Relaxed point defects in Sr4Ga2O6Te (I4/mmm)

Each is one defect in a periodic cell, named by the atoms that it adds and removes. Nearby atoms may have rearranged, and its site needn't be the most stable one. Unless it was free, the lattice is the bulk crystal's, which may come from another functional.

Te in place of one Sr atom (Ga18O54Sr35Te10, charge -2), loosely relaxed in r2SCAN+rVV10:
117
Lattice="11.6809 0 0 0 11.6809 0 5.8405 5.8405 13.6967" pbc="T T T"
Te 3.905 3.895 0.009
Te 11.677 3.9 0.029
Te 3.899 7.786 0.031
Te 7.781 7.776 0.007
Te 11.684 7.793 0.047
Te 7.783 11.686 0.025
Te 11.68 11.674 0.045
Te 3.893 11.677 0.05
Sr 5.836 1.95 1.922
Sr 1.959 1.952 1.944
Sr 9.7 1.982 1.903
Sr 1.95 5.832 1.926
Sr 5.836 5.842 1.885
Sr 9.732 5.845 1.923
Sr 5.848 9.731 1.924
Sr 9.725 9.713 1.936
Sr 1.936 9.744 1.966
O 11.665 1.984 3.428
O 9.689 11.691 3.398
O 5.821 3.904 3.505
O 3.894 5.833 3.516
O 11.687 5.823 3.506
O 7.773 5.857 3.503
O 1.954 7.78 3.547
O 5.844 7.785 3.512
O 3.902 9.731 3.548
O 5.86 11.677 3.502
O 3.899 1.931 3.567
O 7.761 1.98 3.552
O 1.961 3.888 3.566
O 9.704 3.923 3.554
O 9.746 7.777 3.568
O 7.789 9.716 3.564
O 11.67 9.757 3.643
O 1.914 11.687 3.657
Ga 11.62 11.729 3.838
Ga 3.896 3.892 3.903
Ga 7.751 3.931 3.878
Ga 11.67 3.888 3.879
Ga 3.935 7.746 3.866
Ga 7.786 7.784 3.901
Ga 11.68 7.772 3.917
Ga 3.91 11.681 3.917
Ga 7.794 11.691 3.874
Sr 5.842 5.838 5.513
Sr 13.625 5.797 5.518
Sr 9.735 5.856 5.509
Sr 13.826 9.538 5.474
Sr 5.887 9.739 5.518
Sr 5.83 13.627 5.508
Sr 9.586 13.78 5.524
Sr 9.734 9.766 5.563
O 11.196 12.079 5.634
Sr 13.601 13.626 5.565
O 7.769 11.692 5.747
O 3.931 3.918 5.767
O 11.672 3.906 5.752
O 7.718 3.965 5.756
O 11.715 7.64 5.772
O 3.948 7.735 5.751
O 7.755 7.744 5.766
O 4.042 11.651 5.773
Te 12.141 11.225 7.284
O 5.845 5.837 7.946
O 9.716 5.837 7.922
O 9.37 9.563 7.927
O 5.847 13.646 7.922
O 9.535 13.829 7.908
O 13.805 13.989 7.928
O 13.649 5.87 7.951
O 13.899 9.487 8.022
O 5.814 9.717 7.951
Sr 3.921 3.923 8.232
Sr 7.776 3.906 8.237
Sr 11.683 3.873 8.209
Sr 7.76 7.764 8.232
Sr 11.705 7.821 8.2
Sr 3.865 11.659 8.201
Sr 7.811 11.68 8.205
Sr 3.941 7.744 8.252
Ga 9.762 9.775 9.72
Ga 9.783 13.58 9.718
Ga 13.591 13.604 9.722
Ga 5.852 5.831 9.828
Ga 9.74 5.842 9.794
Ga 13.629 5.834 9.83
Ga 5.85 9.738 9.831
Ga 13.646 9.722 9.849
Ga 5.841 13.624 9.794
O 11.674 5.85 10.145
O 5.834 11.692 10.145
O 7.788 5.832 10.181
O 15.598 5.834 10.182
O 5.849 7.766 10.18
O 9.724 7.783 10.171
O 11.689 9.649 10.171
O 7.756 9.737 10.241
O 9.664 11.676 10.175
O 13.715 11.677 10.172
O 7.779 13.628 10.182
O 15.582 13.641 10.173
O 11.687 13.699 10.174
O 5.851 15.575 10.182
O 9.736 15.586 10.182
O 13.627 15.607 10.239
O 13.649 7.756 10.259
O 15.613 9.718 10.267
Sr 11.682 11.682 11.617
Sr 7.804 7.796 11.775
Sr 11.662 7.77 11.779
Sr 15.593 7.771 11.804
Sr 7.781 11.69 11.777
Sr 15.596 11.703 11.781
Sr 7.812 15.552 11.77
Sr 11.673 15.582 11.776
Sr 15.568 15.559 11.775
Te 13.612 9.749 13.674

Te in place of one Ga atom (Ga17O54Sr36Te10, charge +1), relaxed in r2SCAN+rVV10:
117
Lattice="11.6809 0 0 0 11.6809 0 5.8405 5.8405 13.6967" pbc="T T T"
Te 7.786 0 0.001
Te 0 3.897 0
Te 0.003 7.787 0
Te 3.893 11.68 0.001
Sr 2.011 2.012 1.882
Sr 5.842 1.967 1.92
Sr 9.672 2.012 1.882
Sr 1.966 5.841 1.92
Sr 5.841 5.841 1.928
Sr 9.718 5.841 1.918
Sr 2.012 9.672 1.883
Sr 5.842 9.717 1.919
Sr 9.671 9.671 1.881
O 11.682 5.842 3.504
O 5.841 11.683 3.504
O 3.903 1.962 3.56
O 7.781 1.962 3.561
O 11.683 2.058 3.596
O 1.962 3.904 3.56
O 5.842 3.904 3.559
O 9.722 3.903 3.56
O 3.904 5.842 3.557
O 7.78 5.841 3.557
O 1.962 7.781 3.56
O 5.841 7.78 3.556
O 9.722 7.78 3.559
O 11.681 9.625 3.595
O 3.903 9.722 3.56
O 7.78 9.722 3.559
O 2.058 11.684 3.595
O 9.625 11.681 3.596
Te 11.682 11.681 3.606
Ga 3.91 3.91 3.909
Ga 7.773 3.911 3.909
Ga 11.683 3.969 3.928
Ga 11.682 7.714 3.927
Ga 3.911 7.773 3.908
Ga 7.772 7.772 3.907
Ga 3.969 11.683 3.927
Ga 7.714 11.682 3.927
Sr 5.841 5.841 5.514
Sr 9.713 5.841 5.522
Sr 13.653 5.841 5.522
Sr 5.842 9.711 5.522
Sr 9.663 9.662 5.499
Sr 13.7 9.664 5.498
O 11.682 11.68 5.534
Sr 5.842 13.652 5.522
Sr 9.664 13.7 5.499
Sr 13.701 13.699 5.499
O 3.895 3.896 5.788
O 7.789 3.897 5.788
O 11.683 3.95 5.793
O 11.683 7.734 5.792
O 3.896 7.789 5.788
O 7.787 7.788 5.787
O 3.949 11.683 5.792
O 7.733 11.682 5.792
O 5.841 5.84 7.945
O 9.719 5.84 7.93
O 13.641 5.84 7.93
O 5.839 9.719 7.93
O 9.756 9.755 7.904
O 13.605 9.754 7.904
O 5.84 13.641 7.93
O 9.755 13.603 7.904
O 13.604 13.604 7.904
Sr 3.906 3.906 8.227
Sr 7.776 3.905 8.227
Sr 11.681 3.903 8.213
Sr 3.906 7.776 8.226
Sr 7.775 7.776 8.226
Sr 11.681 7.778 8.212
Sr 3.902 11.681 8.212
Sr 7.777 11.681 8.212
Sr 11.681 11.68 8.2
Ga 5.841 5.841 9.824
Ga 9.733 5.84 9.798
Ga 13.628 5.84 9.798
Ga 5.84 9.733 9.798
Ga 9.736 9.735 9.782
Ga 13.625 9.735 9.782
Ga 5.84 13.628 9.798
Ga 9.735 13.624 9.782
Ga 13.625 13.624 9.782
O 11.68 5.84 10.148
O 9.735 7.792 10.137
O 13.626 7.791 10.138
O 7.792 9.734 10.137
O 11.68 9.739 10.133
O 15.569 9.734 10.136
O 5.84 11.68 10.148
O 9.739 11.68 10.134
O 13.621 11.68 10.133
O 7.792 13.626 10.137
O 11.68 13.62 10.134
O 15.569 13.625 10.137
O 9.734 15.569 10.137
O 13.626 15.569 10.137
O 7.791 5.84 10.159
O 15.571 5.84 10.159
O 5.84 7.79 10.159
O 5.84 15.57 10.158
Sr 7.791 7.791 11.769
Sr 11.681 7.79 11.762
Sr 15.57 7.791 11.768
Sr 7.789 11.68 11.761
Sr 11.681 11.68 11.758
Sr 15.572 11.68 11.761
Sr 7.791 15.57 11.768
Sr 11.681 15.572 11.761
Sr 15.57 15.57 11.768
Te 5.84 5.84 13.67
Te 9.739 9.738 13.681
Te 13.622 9.739 13.685
Te 9.739 13.626 13.684
Te 13.623 13.626 13.681

Sr in place of one O atom (Ga18O53Sr37Te9, charge +2), loosely relaxed in r2SCAN+rVV10:
117
Lattice="11.6809 0 0 0 11.6809 0 5.8405 5.8405 13.6967" pbc="T T T"
Te 7.795 11.683 0.034
Sr 2.006 5.842 1.845
Sr 5.819 5.842 1.84
Sr 9.747 5.841 1.828
Sr 1.942 1.897 1.947
Sr 5.848 1.921 1.916
Sr 9.773 1.922 1.937
Sr 1.942 9.785 1.947
Sr 5.848 9.761 1.916
Sr 9.773 9.76 1.936
O 7.75 5.842 3.429
O 11.741 5.842 3.412
O 2.006 3.895 3.5
O 5.833 3.887 3.481
O 9.734 3.972 3.461
O 3.924 5.841 3.519
O 9.736 7.711 3.46
O 2.007 7.788 3.501
O 5.832 7.797 3.481
O 3.914 1.945 3.568
O 7.827 1.959 3.57
O 11.673 1.989 3.589
O 3.914 9.738 3.57
O 7.827 9.723 3.568
O 11.673 9.694 3.588
O 1.973 11.682 3.634
O 5.859 11.682 3.569
Ga 7.728 3.946 3.795
Ga 11.77 3.947 3.794
Ga 7.729 7.737 3.796
Ga 11.77 7.736 3.795
Ga 3.928 3.91 3.858
Ga 3.929 7.772 3.859
Ga 3.91 11.683 3.933
Ga 7.759 11.68 4.002
O 9.704 11.681 4.067
Ga 11.752 11.679 4.325
Sr 9.744 2.434 5.282
Sr 9.745 9.248 5.283
Sr 9.747 5.84 5.417
Sr 5.841 5.841 5.474
Sr 13.667 5.841 5.464
Sr 13.758 9.628 5.475
Sr 5.821 9.713 5.506
Sr 5.821 13.649 5.506
Sr 13.756 13.733 5.477
O 7.781 3.975 5.695
O 11.709 3.997 5.691
O 7.782 7.709 5.695
O 11.71 7.686 5.691
O 3.919 3.906 5.75
O 3.92 7.777 5.751
O 3.926 11.683 5.811
O 7.542 11.68 5.904
Sr 9.706 11.681 6.75
O 9.781 9.577 7.784
O 9.779 13.784 7.784
O 5.846 5.84 7.926
O 9.739 5.839 7.868
O 13.642 5.839 7.911
O 5.777 9.718 7.987
O 13.67 9.749 7.958
O 5.776 13.643 7.987
O 13.67 13.612 7.958
Sr 3.913 3.923 8.208
Sr 7.77 3.935 8.177
Sr 11.71 3.937 8.165
Sr 7.77 7.745 8.177
Sr 11.711 7.744 8.166
Sr 3.913 7.758 8.208
Sr 3.894 11.682 8.243
Sr 7.361 11.681 8.399
Sr 12.059 11.679 8.429
Ga 9.742 5.838 9.745
Ga 9.743 9.711 9.687
O 9.739 11.68 9.749
Ga 9.742 13.649 9.687
Ga 5.848 5.84 9.809
Ga 13.635 5.839 9.789
Ga 5.798 9.664 9.878
Ga 13.674 9.665 9.854
Ga 5.798 13.696 9.877
Ga 13.673 13.694 9.854
O 7.812 5.839 10.112
O 11.674 5.839 10.111
O 15.577 5.84 10.136
O 9.744 7.8 10.083
O 7.793 9.755 10.103
O 11.691 9.767 10.118
O 7.792 13.604 10.103
O 11.691 13.594 10.117
O 9.743 15.559 10.085
O 5.856 7.759 10.184
O 13.62 7.762 10.16
O 15.571 9.694 10.223
O 5.785 11.68 10.211
O 13.676 11.68 10.19
O 15.571 13.666 10.223
O 5.855 15.602 10.183
O 13.621 15.598 10.16
Sr 15.576 7.748 11.821
Sr 7.823 7.779 11.764
Sr 11.665 7.78 11.757
Sr 7.806 11.68 11.774
Sr 11.68 11.681 11.797
Sr 15.574 11.68 11.83
Sr 7.822 15.581 11.764
Sr 11.665 15.58 11.758
Sr 15.577 15.614 11.821
Te 9.742 9.715 13.647
Te 9.745 13.643 13.647
Te 5.861 5.84 13.694
Te 9.74 5.847 13.691
Te 5.865 9.725 13.679
Te 13.628 9.7 13.687
Te 5.861 13.636 13.677
Te 13.628 13.661 13.687

Sr in place of one O atom (Ga18O53Sr37Te9, charge +3, atomic moments summing to 0.7 μB), loosely relaxed in r2SCAN+rVV10:
117
Lattice="11.6809 0 0 0 11.6809 0 5.8405 5.8405 13.6967" pbc="T T T"
Te 11.683 0.039 0.026
Te 11.687 3.857 0.021
Te 11.679 7.783 0.035
Te 3.876 7.796 0.068
Te 7.802 7.793 0.067
Sr 9.134 1.943 1.562
Sr 2.544 1.951 1.563
Sr 5.839 1.946 1.935
Sr 1.939 5.835 1.912
Sr 9.74 5.835 1.912
Sr 1.942 9.738 1.912
Sr 9.741 9.738 1.912
Sr 5.842 5.846 1.95
Sr 5.84 9.725 1.952
Sr 11.682 1.947 2.523
O 1.632 3.572 3.442
O 10.043 3.573 3.442
O 1.638 12.001 3.438
O 10.05 12.002 3.441
O 3.911 1.948 3.526
O 7.769 1.945 3.524
O 11.681 5.958 3.527
O 11.682 9.615 3.528
O 5.842 3.879 3.592
O 3.814 5.768 3.565
O 7.868 5.769 3.567
O 1.963 7.786 3.588
O 5.841 7.784 3.573
O 9.719 7.786 3.588
O 3.814 9.802 3.568
O 7.866 9.802 3.565
O 5.838 11.693 3.591
Ga 3.927 3.882 3.923
Ga 7.757 3.882 3.921
Ga 3.871 7.782 3.883
Ga 7.811 7.784 3.883
Ga 3.923 11.689 3.921
Ga 7.753 11.689 3.92
Ga 11.682 7.787 3.982
Ga 11.679 4.242 4.095
Ga 11.685 11.332 4.095
Sr 5.842 5.871 5.529
Sr 5.84 9.699 5.528
Sr 5.84 13.626 5.546
Sr 9.642 5.923 5.625
Sr 13.721 5.921 5.625
Sr 13.723 9.648 5.624
Sr 9.641 9.651 5.624
Sr 9.656 13.625 5.598
Sr 13.705 13.628 5.598
O 3.801 3.867 5.774
O 7.882 3.865 5.773
O 3.909 7.785 5.773
O 7.774 7.786 5.773
O 11.682 7.787 5.842
O 3.799 11.708 5.772
O 7.88 11.707 5.772
O 11.681 3.919 5.871
O 11.684 11.658 5.87
O 5.839 5.822 7.921
O 5.839 9.751 7.921
O 5.839 13.627 7.922
O 9.69 5.86 7.971
O 13.67 5.862 7.97
O 9.69 9.717 7.97
O 13.671 9.716 7.97
O 9.713 13.628 7.957
O 13.647 13.63 7.956
Sr 3.889 3.896 8.248
Sr 7.791 3.895 8.248
Sr 3.889 11.682 8.247
Sr 7.79 11.681 8.247
Sr 11.679 3.899 8.285
Sr 3.906 7.788 8.262
Sr 7.774 7.789 8.262
Sr 11.68 7.789 8.28
Sr 11.681 11.68 8.284
Ga 5.84 5.828 9.797
Ga 9.724 5.839 9.843
Ga 13.637 5.839 9.842
Ga 5.84 9.749 9.798
Ga 9.725 9.74 9.842
Ga 13.637 9.741 9.842
Ga 5.84 13.629 9.797
Ga 9.718 13.629 9.821
Ga 13.643 13.631 9.821
O 11.68 5.831 10.146
O 5.84 7.788 10.122
O 11.681 9.747 10.145
O 11.68 13.629 10.132
O 7.772 5.836 10.178
O 15.589 5.836 10.178
O 9.726 7.789 10.183
O 13.634 7.789 10.182
O 7.772 9.741 10.178
O 15.59 9.74 10.178
O 5.839 11.688 10.152
O 9.721 11.688 10.17
O 13.64 11.689 10.169
O 7.776 13.629 10.164
O 15.585 13.629 10.163
O 5.84 15.569 10.152
O 9.72 15.57 10.169
O 13.639 15.57 10.17
Sr 7.768 7.788 11.728
Sr 11.681 7.789 11.75
Sr 15.592 7.787 11.728
Sr 11.682 11.74 11.75
Sr 11.679 15.518 11.75
Sr 7.769 11.702 11.77
Sr 15.59 11.703 11.769
Sr 7.77 15.555 11.769
Sr 15.592 15.554 11.77
Te 9.805 9.821 13.585
Te 13.546 9.832 13.582
Te 9.815 17.42 13.575
Te 13.545 17.42 13.58

Sr in place of one Te atom (Ga18O54Sr37Te8, charge +2), loosely relaxed in r2SCAN+rVV10:
117
Lattice="11.6809 0 0 0 11.6809 0 5.8405 5.8405 13.6967" pbc="T T T"
Sr 11.673 0 0.002
Te 8.106 11.678 -0.001
Sr 5.836 5.839 1.926
Sr 5.835 1.975 1.953
Sr 1.971 5.839 1.954
Sr 9.699 5.84 1.954
Sr 5.835 9.706 1.952
Sr 2.029 2.034 2.089
Sr 9.64 2.034 2.089
Sr 2.027 9.647 2.089
Sr 9.64 9.647 2.089
O 11.676 2.001 3.547
O 5.835 3.904 3.538
O 3.9 5.84 3.538
O 7.771 5.839 3.538
O 11.675 5.839 3.47
O 5.834 7.776 3.536
O 11.675 9.679 3.547
O 1.995 11.681 3.546
O 5.834 11.681 3.469
O 9.674 11.68 3.547
O 3.927 1.968 3.598
O 7.743 1.968 3.599
O 1.963 3.932 3.598
O 9.707 3.931 3.599
O 1.963 7.747 3.597
O 9.707 7.748 3.599
O 3.926 9.712 3.597
O 7.742 9.712 3.598
Ga 11.676 11.681 3.798
Ga 3.919 3.924 3.944
Ga 7.749 3.924 3.945
Ga 11.675 3.925 3.925
Ga 3.919 7.754 3.943
Ga 7.749 7.754 3.944
Ga 11.675 7.754 3.925
Ga 3.919 11.68 3.925
Ga 7.748 11.68 3.925
Sr 9.723 5.839 5.517
Sr 13.628 5.84 5.516
Sr 5.834 9.728 5.515
Sr 9.738 9.743 5.5
Sr 13.613 9.742 5.499
Sr 5.835 13.631 5.516
Sr 9.738 13.617 5.499
Sr 13.613 13.618 5.498
Sr 5.835 5.84 5.558
O 11.676 11.681 5.69
O 3.921 3.926 5.804
O 7.748 3.927 5.805
O 11.677 3.929 5.78
O 3.921 7.755 5.804
O 7.748 7.754 5.805
O 11.677 7.751 5.781
O 3.924 11.68 5.78
O 7.747 11.68 5.78
O 9.763 5.841 7.916
O 13.586 5.841 7.917
O 5.833 9.77 7.915
O 9.761 9.766 7.893
O 13.589 9.766 7.893
O 5.833 13.592 7.916
O 9.761 13.594 7.892
O 13.589 13.594 7.892
O 5.833 5.84 8.007
Sr 11.675 11.681 8.139
Sr 3.896 3.903 8.197
Sr 7.772 3.903 8.198
Sr 11.675 3.889 8.18
Sr 3.897 7.779 8.196
Sr 7.772 7.779 8.197
Sr 11.675 7.793 8.181
Sr 3.882 11.681 8.179
Sr 7.787 11.681 8.18
Ga 9.76 5.841 9.771
Ga 13.589 5.841 9.772
Ga 5.835 9.768 9.771
Ga 9.76 9.766 9.754
Ga 13.59 9.766 9.754
Ga 5.835 13.597 9.771
Ga 9.76 13.596 9.753
Ga 13.591 13.596 9.753
Ga 5.835 5.84 9.899
O 7.836 5.841 10.149
O 5.834 7.842 10.149
O 9.766 7.809 10.099
O 13.583 7.809 10.1
O 7.803 9.773 10.098
O 15.547 9.773 10.099
O 7.803 13.59 10.099
O 15.547 13.589 10.099
O 5.833 15.52 10.15
O 9.766 15.553 10.098
O 13.583 15.552 10.098
O 11.675 5.841 10.227
O 15.514 5.84 10.15
O 11.675 9.745 10.16
O 5.834 11.682 10.227
O 9.739 11.681 10.16
O 13.611 11.681 10.159
O 11.675 13.617 10.159
Sr 7.867 7.875 11.609
Sr 15.483 7.874 11.608
Sr 7.869 15.488 11.608
Sr 15.48 15.488 11.608
Sr 11.674 7.815 11.745
Sr 7.81 11.68 11.743
Sr 15.54 11.681 11.744
Sr 11.675 15.547 11.744
Sr 11.676 11.68 11.771
Te 17.512 9.41 13.692
Te 9.729 9.725 13.692
Te 13.627 9.744 13.691
Te 9.721 13.641 13.691
Te 13.629 13.623 13.693
Te 17.518 13.951 13.694
Te 9.406 17.515 13.691

Sr in place of one Te atom (Ga18O54Sr37Te8, charge +4), loosely relaxed in r2SCAN+rVV10:
117
Lattice="11.6809 0 0 0 11.6809 0 5.8405 5.8405 13.6967" pbc="T T T"
Te 3.481 0.004 -0.001
Te 8.181 0.007 0.003
Te 0.01 3.495 -0.001
Te 3.888 3.902 0.003
Te 7.766 3.897 0.001
Te 3.885 7.773 -0.001
Te 7.781 7.779 0.003
Te 11.68 8.187 0.003
Sr 5.837 1.972 1.948
Sr 1.968 5.842 1.948
Sr 5.835 5.84 1.924
Sr 9.701 5.842 1.949
Sr 5.836 9.708 1.949
Sr 2.07 2.072 2.08
Sr 9.599 2.074 2.082
Sr 2.07 9.609 2.08
Sr 9.599 9.606 2.082
O 11.676 1.947 3.462
O 5.834 3.9 3.54
O 3.894 5.84 3.54
O 7.775 5.839 3.54
O 11.675 5.841 3.468
O 5.834 7.781 3.54
O 11.676 9.735 3.461
O 1.942 11.682 3.463
O 5.836 11.681 3.47
O 9.73 11.681 3.461
O 3.927 1.961 3.6
O 7.743 1.96 3.602
O 1.955 3.933 3.599
O 9.714 3.933 3.601
O 1.955 7.749 3.6
O 9.714 7.748 3.603
O 3.927 9.721 3.601
O 7.742 9.718 3.603
Ga 3.921 3.927 3.944
Ga 7.747 3.926 3.945
Ga 11.675 3.912 3.912
Ga 3.921 7.753 3.945
Ga 7.746 7.751 3.947
Ga 11.675 7.771 3.912
Ga 3.907 11.681 3.913
Ga 7.765 11.68 3.912
Ga 11.677 11.682 3.894
Sr 5.835 5.84 5.539
Sr 9.723 5.84 5.514
Sr 13.628 5.84 5.513
Sr 5.835 9.727 5.514
Sr 9.723 9.728 5.514
Sr 13.628 9.728 5.513
Sr 5.835 13.633 5.513
Sr 9.723 13.634 5.513
Sr 13.628 13.634 5.514
O 11.675 11.682 5.737
O 3.909 3.915 5.798
O 7.761 3.916 5.799
O 11.677 3.887 5.765
O 3.909 7.768 5.798
O 7.76 7.766 5.8
O 11.677 7.796 5.765
O 3.882 11.681 5.766
O 7.792 11.681 5.765
O 9.715 5.84 7.933
O 13.633 5.84 7.931
O 5.835 9.72 7.933
O 9.749 9.753 7.898
O 13.6 9.755 7.897
O 5.835 13.637 7.932
O 9.748 13.607 7.898
O 13.6 13.604 7.898
O 5.831 5.838 7.961
Sr 3.881 3.887 8.182
Sr 7.786 3.887 8.183
Sr 11.675 3.888 8.184
Sr 3.88 7.793 8.183
Sr 7.787 7.793 8.183
Sr 11.674 7.793 8.183
Sr 3.882 11.68 8.183
Sr 7.787 11.68 8.184
Sr 11.675 11.681 8.157
Ga 5.834 5.839 9.804
Ga 9.744 5.841 9.785
Ga 13.605 5.841 9.784
Ga 5.835 9.748 9.785
Ga 9.765 9.77 9.751
Ga 13.588 9.769 9.75
Ga 5.836 13.61 9.784
Ga 9.765 13.594 9.751
Ga 13.588 13.593 9.751
O 9.768 7.802 10.094
O 13.581 7.802 10.093
O 7.797 9.772 10.095
O 15.555 9.773 10.094
O 7.797 13.588 10.094
O 15.555 13.587 10.093
O 9.767 15.561 10.094
O 13.582 15.56 10.093
O 7.779 5.839 10.242
O 11.675 5.84 10.225
O 15.569 5.838 10.242
O 5.834 7.784 10.243
O 11.676 9.74 10.157
O 5.835 11.679 10.227
O 9.734 11.682 10.157
O 13.616 11.681 10.157
O 11.676 13.621 10.157
O 5.834 15.574 10.242
Sr 7.915 7.917 11.615
Sr 15.432 7.918 11.614
Sr 7.913 15.442 11.615
Sr 15.435 15.44 11.615
Sr 11.677 7.812 11.747
Sr 7.808 11.681 11.747
Sr 15.542 11.682 11.747
Sr 11.676 15.549 11.747
Sr 11.676 11.681 11.773
Sr 5.824 5.839 13.65

Sr in place of one Te atom (Ga18O54Sr37Te8, charge +3, atomic moments summing to 0.4 μB), loosely relaxed in r2SCAN+rVV10:
117
Lattice="11.6809 0 0 0 11.6809 0 5.8405 5.8405 13.6967" pbc="T T T"
Te 8.128 0.003 0.002
Sr 11.672 -0.001 0
Te 3.879 3.904 -0.001
Te 7.788 3.883 -0.001
Te 3.874 7.785 -0.001
Te 7.786 7.796 0.001
Te 0.004 8.13 0
Sr 5.837 1.974 1.945
Sr 1.968 5.841 1.945
Sr 5.835 5.84 1.918
Sr 9.701 5.841 1.944
Sr 5.837 9.708 1.945
Sr 2.039 2.045 2.083
Sr 9.63 2.045 2.083
Sr 2.039 9.637 2.083
Sr 9.629 9.636 2.084
O 11.675 1.969 3.519
O 5.835 3.901 3.537
O 3.896 5.84 3.536
O 7.774 5.839 3.536
O 11.676 5.84 3.47
O 5.834 7.779 3.536
O 11.675 9.71 3.517
O 1.963 11.681 3.519
O 5.834 11.681 3.471
O 9.704 11.681 3.519
O 3.924 1.962 3.596
O 7.746 1.962 3.598
O 1.958 3.93 3.595
O 9.712 3.93 3.597
O 1.957 7.751 3.595
O 9.712 7.751 3.597
O 3.924 9.718 3.595
O 7.745 9.717 3.597
Ga 3.919 3.924 3.938
Ga 7.75 3.924 3.94
Ga 11.676 3.916 3.918
Ga 3.919 7.755 3.938
Ga 7.749 7.754 3.939
Ga 11.675 7.764 3.918
Ga 3.91 11.681 3.918
Ga 7.758 11.679 3.919
Ga 11.674 11.679 3.861
Sr 5.835 5.84 5.543
Sr 9.724 5.84 5.513
Sr 13.628 5.84 5.511
Sr 5.834 9.729 5.513
Sr 9.729 9.734 5.51
Sr 13.622 9.733 5.51
Sr 5.835 13.632 5.512
Sr 9.73 13.627 5.51
Sr 13.622 13.627 5.509
O 11.675 11.681 5.723
O 3.915 3.919 5.795
O 7.757 3.921 5.797
O 11.677 3.909 5.772
O 3.914 7.763 5.795
O 7.756 7.762 5.797
O 11.677 7.772 5.772
O 3.903 11.681 5.773
O 7.768 11.68 5.773
O 9.742 5.841 7.925
O 13.606 5.84 7.922
O 5.834 9.749 7.924
O 9.753 9.758 7.902
O 13.595 9.759 7.901
O 5.834 13.612 7.923
O 9.753 13.601 7.901
O 13.596 13.6 7.9
O 5.833 5.84 7.972
Sr 3.888 3.894 8.186
Sr 7.781 3.894 8.188
Sr 11.674 3.889 8.184
Sr 3.888 7.788 8.186
Sr 7.781 7.787 8.188
Sr 11.675 7.792 8.184
Sr 3.883 11.68 8.184
Sr 7.786 11.681 8.185
Sr 11.675 11.68 8.154
Ga 5.834 5.841 9.835
Ga 9.75 5.841 9.779
Ga 13.599 5.841 9.777
Ga 5.835 9.757 9.779
Ga 9.761 9.766 9.759
Ga 13.591 9.766 9.758
Ga 5.835 13.606 9.778
Ga 9.76 13.597 9.759
Ga 13.592 13.597 9.757
O 9.764 7.803 10.101
O 13.586 7.803 10.099
O 7.798 9.769 10.1
O 15.553 9.769 10.101
O 7.798 13.592 10.101
O 15.553 13.591 10.1
O 9.763 15.559 10.101
O 13.586 15.558 10.098
O 7.803 5.84 10.177
O 11.675 5.84 10.225
O 15.545 5.84 10.176
O 5.833 7.81 10.178
O 11.676 9.742 10.161
O 5.835 11.681 10.226
O 9.735 11.681 10.161
O 13.614 11.681 10.16
O 11.676 13.62 10.159
O 5.833 15.552 10.177
Sr 7.878 7.884 11.611
Sr 15.47 7.883 11.613
Sr 7.877 15.476 11.613
Sr 15.469 15.477 11.612
Sr 11.678 15.548 11.75
Sr 11.678 7.813 11.751
Sr 7.808 11.681 11.751
Sr 11.675 11.682 11.778
Sr 15.541 11.681 11.751
Te 17.518 9.39 13.695
Te 9.383 17.516 13.693
